Relaxed structures: P63/mmc Ru(0001) on Fm-3m LaTe(100)

10 cells of Ru(0001) on 3 of LaTe(100), with [1-100] along [011]; the film is strained by +1.6% and −2.2% in the plane and +0.3% along its normal. The learned potential PET-MAD placed the film on the substrate, for up to three pairs of terminations. DFT then relaxed up to 6 Å on each side of the interface, with the rest of the substrate held and the rest of the film rigid, and the same atoms of each slab alone.

The interface (La12Ru60Te12), relaxed in r2SCAN+rVV10:
84
Lattice="4.5725 0 0 0 13.7174 0 0 0 38.4" pbc="T T F"
Te 0.015 4.565 7.622
Te 0.015 9.137 7.622
Te 0.015 13.71 7.622
La 2.302 2.28 8.034
La 2.302 6.853 8.034
La 2.302 11.425 8.034
La 0.008 4.566 10.954
La 0.008 9.139 10.954
La 0.008 13.711 10.954
Te 2.295 2.281 11.109
Te 2.295 6.853 11.109
Te 2.295 11.426 11.109
Te 4.572 0.004 14.271
La 2.288 2.28 14.268
Te 0.002 4.583 14.267
La 2.289 6.884 14.262
Te 0 9.163 14.27
La 2.285 11.446 14.367
Te 2.3 2.31 17.422
Te 2.301 6.879 17.405
La 0.016 0.038 17.643
La 0.016 9.145 17.645
La 0.015 4.596 17.671
Te 2.295 11.447 17.681
Ru 2.231 1.821 20.13
Ru 2.23 7.308 20.126
Ru 4.519 3.177 20.234
Ru 2.257 4.566 20.2
Ru 4.52 5.954 20.237
Ru 2.252 10.047 20.163
Ru 4.511 11.426 20.196
Ru 2.251 12.804 20.164
Ru 4.525 0.46 20.293
Ru 4.526 8.67 20.289
Ru 2.959 0.453 22.279
Ru 0.696 1.829 22.32
Ru 2.966 3.197 22.275
Ru 0.687 4.564 22.283
Ru 2.964 5.933 22.275
Ru 0.697 7.302 22.32
Ru 2.958 8.678 22.277
Ru 0.692 10.072 22.296
Ru 2.981 11.424 22.255
Ru 0.692 12.777 22.299
Ru 4.512 0.445 24.399
Ru 2.23 1.828 24.414
Ru 4.507 3.196 24.406
Ru 2.232 4.565 24.407
Ru 4.507 5.935 24.406
Ru 2.23 7.304 24.413
Ru 4.511 8.686 24.398
Ru 2.234 10.06 24.408
Ru 4.504 11.424 24.406
Ru 2.233 12.787 24.409
Ru 2.969 0.45 26.563
Ru 0.682 1.822 26.563
Ru 2.969 3.194 26.563
Ru 0.682 4.566 26.563
Ru 2.969 5.937 26.563
Ru 0.682 7.309 26.563
Ru 2.969 8.681 26.563
Ru 0.682 10.052 26.563
Ru 2.969 11.424 26.563
Ru 0.682 12.796 26.563
Ru 4.509 0.451 28.716
Ru 2.223 1.823 28.716
Ru 4.509 3.194 28.716
Ru 2.223 4.566 28.716
Ru 4.509 5.938 28.716
Ru 2.223 7.31 28.716
Ru 4.509 8.681 28.716
Ru 2.223 10.053 28.716
Ru 4.509 11.425 28.716
Ru 2.223 12.797 28.716
Ru 2.963 0.451 30.774
Ru 0.677 1.823 30.774
Ru 2.963 3.195 30.774
Ru 0.677 4.566 30.774
Ru 2.963 5.938 30.774
Ru 0.677 7.31 30.774
Ru 2.963 8.681 30.774
Ru 0.677 10.053 30.774
Ru 2.963 11.425 30.774
Ru 0.677 12.797 30.774

The strained slab of P63/mmc Ru(0001) alone (Ru60), relaxed in r2SCAN+rVV10:
60
Lattice="4.5725 0 0 0 13.7174 0 0 0 24" pbc="T T F"
Ru 4.52 0.446 6.727
Ru 2.234 1.818 6.727
Ru 4.52 3.19 6.727
Ru 2.234 4.561 6.727
Ru 4.52 5.933 6.727
Ru 2.234 7.305 6.727
Ru 4.52 8.677 6.727
Ru 2.234 10.048 6.727
Ru 4.52 11.42 6.727
Ru 2.234 12.792 6.727
Ru 2.974 0.446 8.777
Ru 0.688 1.818 8.777
Ru 2.974 3.19 8.777
Ru 0.688 4.561 8.777
Ru 2.974 5.933 8.777
Ru 0.688 7.305 8.777
Ru 2.974 8.677 8.777
Ru 0.688 10.048 8.777
Ru 2.974 11.42 8.777
Ru 0.688 12.792 8.777
Ru 4.519 0.446 10.906
Ru 2.232 1.818 10.906
Ru 4.519 3.19 10.906
Ru 2.232 4.561 10.906
Ru 4.519 5.933 10.906
Ru 2.232 7.305 10.906
Ru 4.519 8.677 10.906
Ru 2.232 10.048 10.906
Ru 4.519 11.42 10.906
Ru 2.232 12.792 10.906
Ru 2.979 0.446 13.06
Ru 0.693 1.818 13.06
Ru 2.979 3.19 13.06
Ru 0.693 4.562 13.06
Ru 2.979 5.933 13.06
Ru 0.693 7.305 13.06
Ru 2.979 8.677 13.06
Ru 0.693 10.049 13.06
Ru 2.979 11.42 13.06
Ru 0.693 12.792 13.06
Ru 4.519 0.447 15.213
Ru 2.233 1.819 15.213
Ru 4.519 3.191 15.213
Ru 2.233 4.562 15.213
Ru 4.519 5.934 15.213
Ru 2.233 7.306 15.213
Ru 4.519 8.678 15.213
Ru 2.233 10.049 15.213
Ru 4.519 11.421 15.213
Ru 2.233 12.793 15.213
Ru 2.973 0.447 17.272
Ru 0.687 1.819 17.272
Ru 2.973 3.191 17.272
Ru 0.687 4.562 17.272
Ru 2.973 5.934 17.272
Ru 0.687 7.306 17.272
Ru 2.973 8.678 17.272
Ru 0.687 10.049 17.272
Ru 2.973 11.421 17.272
Ru 0.687 12.793 17.272
